Relaxed surfaces of ZrHf2Ti2N5 (I4/mmm)

Miller indices refer to the conventional cell with roughly a = 3.1 Å, c = 22.1 Å. A slab's termination, or an adsorbate's site, needn't be the most stable one. Unless it was free, the lattice is the bulk crystal's, which may come from another functional.

A (001) slab (2 Hf, 5 N, 2 Ti and 1 Zr atoms), relaxed in r2SCAN:
10
Lattice="3.1415 0 0 0 3.1415 0 0 0 23.8712" pbc="T T F"
N 0 0 7.471
Hf 1.571 1.571 7.643
N 1.571 1.571 9.704
Ti 0 0 9.75
N 0 0 11.936
Zr 1.571 1.571 11.936
Ti 0 0 14.121
N 1.571 1.571 14.167
Hf 1.571 1.571 16.228
N 0 0 16.401

A (110) slab (10 Hf, 25 N, 10 Ti and 5 Zr atoms), relaxed in r2SCAN:
50
Lattice="4.4427 0 0 -2.2214 11.1292 0 0 0 23.8854" pbc="T T F"
N 2.221 0 7.428
N 2.221 4.425 7.449
N 0 6.704 7.449
N 0 2.236 7.496
N 2.221 8.894 7.496
Zr 0 0 7.559
Hf 0 4.37 7.58
Hf 2.221 6.759 7.58
Ti 2.221 2.187 7.723
Ti 0 8.942 7.723
N 0 0 9.695
Zr 2.221 0 9.733
Ti 0 2.203 9.734
N 0 4.434 9.7
Hf 2.221 4.369 9.731
N 2.221 6.695 9.7
Hf 0 6.76 9.731
Ti 2.221 8.926 9.734
N 2.221 2.217 9.775
N 0 8.912 9.775
Zr 0 0 11.943
N 2.221 0 11.943
N 0 2.223 11.943
Ti 2.221 2.222 11.943
Hf 0 4.368 11.943
N 2.221 4.445 11.943
N 0 6.685 11.943
Hf 2.221 6.761 11.943
Ti 0 8.907 11.943
N 2.221 8.906 11.943
N 2.221 2.217 14.11
N 0 8.912 14.11
N 0 0 14.19
Zr 2.221 0 14.153
Ti 0 2.203 14.151
N 0 4.434 14.186
Hf 2.221 4.369 14.155
N 2.221 6.695 14.186
Hf 0 6.76 14.155
Ti 2.221 8.926 14.151
Ti 2.221 2.187 16.163
Ti 0 8.942 16.163
Zr 0 0 16.326
Hf 0 4.37 16.306
Hf 2.221 6.759 16.306
N 0 2.236 16.389
N 2.221 4.425 16.436
N 0 6.704 16.436
N 2.221 8.894 16.389
N 2.221 0 16.457
